Relaxed structures from a DFT study of B on Al's site at the antiphase boundary on (110) in AlAs (F-43m)

They can include metastable forms and reference structures, such as a clean host or a free molecule. Learned potentials proposed many of the starting structures, and made any amorphous part.

A guest at one site (Al107As108B), relaxed in r2SCAN:
216
Lattice="0 11.3577 0 -12.0466 0 0 0 0 36.3408" pbc="T T T"
Al -10.039 3.054 0.909
Al -6.023 3.053 0.909
Al -2.008 3.054 0.909
As -8.031 4.474 0.893
As -4.016 4.474 0.893
As 0 4.475 0.897
Al -10.04 8.732 0.909
Al -6.023 8.734 0.908
Al -2.007 8.732 0.909
As -8.032 10.153 0.894
As -4.015 10.153 0.894
As 0 10.153 0.894
Al -8.032 0.216 2.897
Al -4.015 0.216 2.897
Al 0 0.216 2.897
As -10.04 1.636 2.933
As -6.023 1.634 2.932
As -2.007 1.636 2.933
Al -8.031 5.896 2.896
Al -4.016 5.896 2.896
Al 0 5.894 2.903
As -10.039 7.313 2.933
As -6.024 7.315 2.931
As -2.008 7.314 2.933
Al -10.039 3.077 4.942
Al -6.023 3.074 4.941
Al -2.008 3.077 4.942
As -8.031 4.482 4.891
As -4.016 4.482 4.891
As 0 4.484 4.905
Al -10.04 8.752 4.944
Al -6.023 8.754 4.941
Al -2.007 8.752 4.944
As -8.033 10.16 4.894
As -4.014 10.16 4.894
As 0 10.16 4.893
As -10.04 1.547 6.91
As -6.023 1.54 6.908
As -2.007 1.547 6.91
As -10.039 7.217 6.912
As -6.023 7.221 6.908
As -2.008 7.217 6.912
Al -8.034 0.082 7
Al -4.013 0.082 7
Al 0 0.083 6.998
Al -8.029 5.757 6.999
Al -4.018 5.757 6.999
Al 0 5.757 7.02
Al -8.026 4.172 8.985
Al -4.021 4.172 8.985
Al 0 4.179 9.022
Al -8.036 9.851 8.985
Al -4.011 9.851 8.985
Al 0 9.85 8.979
As -10.038 2.714 9.079
As -6.023 2.701 9.08
As -2.009 2.714 9.079
As -10.042 8.388 9.078
As -6.023 8.397 9.072
As -2.005 8.388 9.078
Al -10.042 1.174 11.038
Al -6.023 1.161 11.044
Al -2.005 1.174 11.038
Al -6.023 6.879 11.047
As -8.027 5.464 11.083
As -4.02 5.464 11.083
As 0 5.451 11.145
Al -10.042 6.859 11.05
Al -2.004 6.859 11.05
As -8.041 11.117 11.097
As -4.006 11.118 11.097
As 0 11.122 11.087
As -10.039 2.627 13.033
As -6.024 2.623 13.032
As -2.008 2.628 13.033
Al -8.03 4.042 13.069
Al -4.017 4.042 13.069
As -10.058 8.266 13.08
As -6.023 8.332 13.056
As -1.99 8.266 13.08
Al -8.06 9.723 13.11
Al -3.987 9.723 13.11
Al 0 9.707 13.082
Al 0 4.03 13.153
Al -6.024 1.214 15.059
Al -10.087 1.268 15.085
Al -1.96 1.267 15.085
As -8.025 5.466 15.064
As -4.021 5.466 15.064
Al -10.072 6.82 15.103
Al -1.974 6.82 15.103
Al -6.023 6.894 15.057
As 0 11.148 15.066
As -8.064 11.194 15.089
As -3.983 11.194 15.089
As 0 5.3 15.293
As -6.024 2.646 17.06
As -10.26 2.793 17.06
As -1.787 2.792 17.06
Al -8.086 4.053 17.06
Al -3.961 4.053 17.06
B 0 4.05 17.06
As -10.039 8.306 17.06
As -6.024 8.326 17.06
As -2.008 8.305 17.06
Al -8.039 9.74 17.059
Al -4.008 9.74 17.06
Al -0.001 9.724 17.059
As 0 5.299 18.826
Al -10.087 1.267 19.035
Al -1.959 1.267 19.035
Al -10.072 6.82 19.017
Al -1.974 6.82 19.017
As -8.063 11.194 19.03
As -3.983 11.194 19.03
Al -6.023 1.214 19.06
As -8.025 5.466 19.055
As -4.021 5.466 19.055
Al -6.023 6.894 19.063
As 0 11.147 19.054
Al 0 4.03 20.966
As -10.057 8.266 21.04
As -1.99 8.266 21.04
Al -8.06 9.723 21.009
Al -3.987 9.724 21.009
Al 0 9.706 21.038
As -10.038 2.627 21.087
As -6.024 2.622 21.087
As -2.009 2.627 21.087
Al -8.03 4.041 21.05
Al -4.018 4.042 21.05
As -6.023 8.332 21.064
As -8.027 5.464 23.036
As -4.02 5.464 23.036
As 0 5.451 22.974
As -8.041 11.117 23.022
As -4.006 11.117 23.022
As 0 11.122 23.032
Al -10.042 1.174 23.082
Al -6.024 1.161 23.076
Al -2.005 1.174 23.082
Al -10.042 6.859 23.069
Al -6.023 6.879 23.073
Al -2.005 6.859 23.069
As -10.038 2.714 25.04
As -6.024 2.701 25.04
As -2.009 2.714 25.04
As -10.042 8.388 25.042
As -6.024 8.397 25.048
As -2.005 8.388 25.042
Al -8.026 4.171 25.135
Al -4.021 4.171 25.134
Al 0 4.179 25.098
Al -8.036 9.851 25.135
Al -4.011 9.851 25.135
Al 0 9.85 25.141
Al -8.034 0.082 27.119
Al -4.013 0.082 27.119
Al 0 0.084 27.121
Al -8.029 5.757 27.121
Al -4.018 5.757 27.121
Al 0 5.758 27.099
As -10.04 1.547 27.21
As -6.023 1.54 27.212
As -2.007 1.547 27.21
As -10.039 7.217 27.208
As -6.023 7.221 27.212
As -2.008 7.217 27.208
Al -10.04 3.077 29.178
Al -6.024 3.074 29.179
Al -2.008 3.077 29.178
As -8.031 4.482 29.229
As -4.016 4.482 29.229
As 0 4.484 29.214
Al -10.04 8.752 29.176
Al -6.024 8.754 29.178
Al -2.007 8.752 29.176
As -8.033 10.16 29.225
As -4.014 10.16 29.225
As 0 10.16 29.226
Al -8.032 0.216 31.222
Al -4.015 0.216 31.222
Al 0 0.216 31.223
As -10.04 1.636 31.187
As -6.024 1.634 31.188
As -2.007 1.636 31.187
Al -8.031 5.896 31.224
Al -4.016 5.896 31.224
Al 0 5.895 31.216
As -10.039 7.314 31.186
As -6.024 7.315 31.188
As -2.008 7.314 31.187
Al -10.039 3.054 33.21
Al -6.023 3.053 33.211
Al -2.008 3.054 33.21
As -8.031 4.474 33.226
As -4.016 4.474 33.226
As 0 4.475 33.222
Al -10.04 8.732 33.21
Al -6.024 8.734 33.211
Al -2.007 8.732 33.21
As -8.032 10.153 33.225
As -4.015 10.153 33.225
As 0 10.153 33.226
Al -8.032 0.214 35.23
Al -4.015 0.214 35.23
Al 0 0.214 35.23
As -10.039 1.637 35.23
As -6.023 1.636 35.23
As -2.008 1.637 35.23
Al -8.031 5.893 35.23
Al -4.016 5.893 35.23
Al 0 5.892 35.23
As -10.039 7.315 35.23
As -6.024 7.316 35.23
As -2.008 7.315 35.23
